Relaxed structures from a DFT study of Cl on O's site next to Si on Al's site in Al2O3 (R-3c)

They can include metastable forms, forms that only their symmetry keeps from distorting, and reference structures, such as a clean host or a free molecule. Many lattices were held, and may come from another functional. Learned potentials proposed many of the starting structures, and made any amorphous part.

A supercell with the defect (75 Al, 1 Cl, 113 O and 1 Si atoms), relaxed in r2SCAN:
190
Lattice="4.7596 10.9917 -4.3321 7.1393 -9.6178 -4.3321 -11.8989 -1.374 -4.3321" pbc="T T T"
Al -0.062 -0.096 -10.994
Al -0.002 -2.799 -10.582
Al 2.437 1.333 -10.562
Al -2.457 1.341 -10.471
O 6.22 -0.009 -9.751
O -3.101 -5.398 -9.743
O -0.926 -4.148 -9.745
O -3.12 -2.877 -9.742
O 1.648 -2.868 -9.747
O -0.737 -1.358 -9.728
O 4.025 -1.262 -9.749
O -3.355 -0.04 -9.713
O 1.44 -0.017 -9.739
O 4.072 1.248 -9.746
O 1.899 2.839 -9.665
O -3.133 2.878 -9.709
O -3.196 5.434 -9.728
O -0.871 1.051 -9.639
O -1.044 4.355 -9.648
Al -4.781 -5.59 -8.952
Al 0.003 2.757 -9.007
Al 0.011 -5.502 -8.902
Al -2.388 -1.41 -8.886
Al 2.374 -1.384 -8.906
Al 7.134 -1.371 -8.904
Al 4.766 2.747 -8.894
Al -4.78 2.753 -8.884
Al -2.4 6.886 -8.892
Al -2.396 -4.151 -8.422
Al 2.392 -4.132 -8.423
Al -4.768 -0.01 -8.402
Al -0.015 -0.022 -8.376
Al 4.762 -0.008 -8.427
Al 9.504 -0.027 -8.418
Al -2.396 4.149 -8.373
Al 2.407 4.117 -8.395
Al -4.773 8.275 -8.425
O 5.47 -4.207 -7.651
O -1.649 -8.352 -7.601
O -4.02 -6.81 -7.562
O 0.744 -6.763 -7.58
O -6.218 -5.509 -7.587
O -1.445 -5.504 -7.58
O 3.308 -5.509 -7.575
O -4.039 -4.263 -7.568
O 0.737 -4.237 -7.582
O -1.664 -2.666 -7.573
O -6.411 -2.639 -7.583
O 3.107 -2.639 -7.588
O 7.867 -2.633 -7.588
O -3.846 -1.389 -7.573
O 0.92 -1.387 -7.577
O 5.678 -1.377 -7.585
O 10.434 -1.386 -7.584
O -6.406 -0.116 -7.576
O 3.108 -0.114 -7.595
O 7.855 -0.116 -7.572
O -4.03 1.481 -7.575
O 0.732 1.486 -7.607
O 5.486 1.479 -7.578
O -1.461 2.748 -7.604
O -6.209 2.755 -7.579
O 3.334 2.753 -7.552
O -4.04 4.02 -7.562
O 0.729 4.016 -7.617
O 5.483 4.02 -7.566
O -6.408 5.609 -7.582
O 3.112 5.614 -7.585
O -3.857 6.898 -7.575
O 0.917 6.876 -7.6
O -6.432 8.137 -7.586
O -1.657 8.149 -7.585
O -4.046 9.748 -7.576
O -3.865 -9.614 -7.507
O -6.448 -8.325 -7.476
O -1.665 -0.154 -7.542
O 10.17 1.465 -7.529
O 7.987 2.772 -7.507
O -1.681 5.645 -7.547
Si -4.78 -8.239 -6.999
Al 4.763 -2.759 -6.754
Al -7.13 1.374 -6.751
Al 2.383 1.372 -6.753
Al 0 5.502 -6.761
Al -2.284 -6.869 -6.69
Al 2.388 -6.878 -6.734
Al -7.21 -6.778 -6.663
Al -0.005 -2.756 -6.75
Al 9.507 -2.753 -6.735
Al -4.765 -2.744 -6.744
Al 7.092 1.339 -6.705
Al -2.377 1.372 -6.741
Al -4.756 5.509 -6.733
Al 4.75 5.5 -6.732
Al -2.376 9.616 -6.748
Al 2.361 -9.626 -6.264
Al 0.034 -5.477 -6.26
Al 4.769 -5.5 -6.275
Al -7.127 -1.359 -6.253
Al 2.387 -1.384 -6.266
Al 7.13 -1.393 -6.252
Al -9.456 2.771 -6.285
Al 0.005 2.756 -6.309
Al 2.381 6.877 -6.267
Al 7.09 6.889 -6.253
Al -4.773 -5.421 -6.226
Al -2.383 -1.381 -6.245
Al 4.752 2.749 -6.243
Al -4.753 2.754 -6.245
Al -2.383 6.877 -6.248
O 6.404 -5.512 -5.584
O -10.324 1.388 -5.59
O -0.723 4.24 -5.452
O 1.464 5.51 -5.451
O 3.987 -9.748 -5.388
O 1.658 -8.132 -5.401
O 3.818 -6.868 -5.373
O -0.848 -6.829 -5.403
O -3.101 -5.616 -5.421
O 1.664 -5.591 -5.409
O -5.506 -3.961 -5.411
O -0.726 -4.01 -5.42
O 4.031 -4.012 -5.43
O -3.302 -2.751 -5.414
O 1.462 -2.76 -5.43
O 6.218 -2.755 -5.417
O -8.055 -2.734 -5.417
O -10.23 -1.487 -5.432
O -5.48 -1.467 -5.415
O -0.719 -1.493 -5.422
O 4.03 -1.491 -5.422
O -7.854 0.119 -5.42
O -3.102 0.111 -5.405
O 1.66 0.107 -5.447
O 6.391 0.093 -5.412
O -5.665 1.375 -5.413
O -0.919 1.378 -5.448
O 3.84 1.362 -5.422
O -7.829 2.643 -5.427
O -3.101 2.637 -5.419
O 1.654 2.64 -5.447
O 6.392 2.631 -5.393
O -5.483 4.235 -5.408
O 4.033 4.249 -5.425
O -3.309 5.497 -5.419
O 6.206 5.501 -5.407
O -0.721 6.775 -5.429
O 4.029 6.763 -5.419
O 1.648 8.355 -5.418
O 6.394 8.377 -5.422
O 3.837 9.584 -5.442
Cl 6.449 -8.168 -5.287
Al -2.381 -4.125 -4.578
Al 2.398 -4.103 -4.578
Al -4.746 0.009 -4.573
Al 0.013 0.021 -4.639
Al 4.749 -0.01 -4.574
Al -9.556 0.089 -4.637
Al -2.362 4.123 -4.585
Al 2.383 4.132 -4.606
Al 4.753 8.237 -4.567
Al 4.51 -8.283 -4.44
Al 2.328 -6.817 -4.079
Al 0 -2.767 -4.119
Al 4.784 -2.755 -4.112
Al -4.766 -2.735 -4.096
Al -7.131 1.371 -4.105
Al -2.355 1.376 -4.091
Al 2.39 1.388 -4.104
Al -0.005 5.52 -4.127
Al 4.761 5.498 -4.092
O -1.649 -2.862 -3.26
O 3.125 -2.863 -3.263
O 0.792 -1.311 -3.3
O -1.436 -0.04 -3.277
O 3.312 0.005 -3.259
O 0.735 1.246 -3.296
O -1.624 2.859 -3.274
O 3.161 2.88 -3.318
O 0.968 4.18 -3.334
O 3.126 5.403 -3.253
O 3.091 -5.369 -3.233
O 0.916 -4.121 -3.249
O -4.03 -1.261 -3.248
O -6.211 0.005 -3.248
O -4.01 1.26 -3.235
Al -2.387 -1.383 -2.413
Al 2.448 -1.386 -2.415
Al 0.102 2.899 -2.428
Al 0.094 -0.189 -2.072
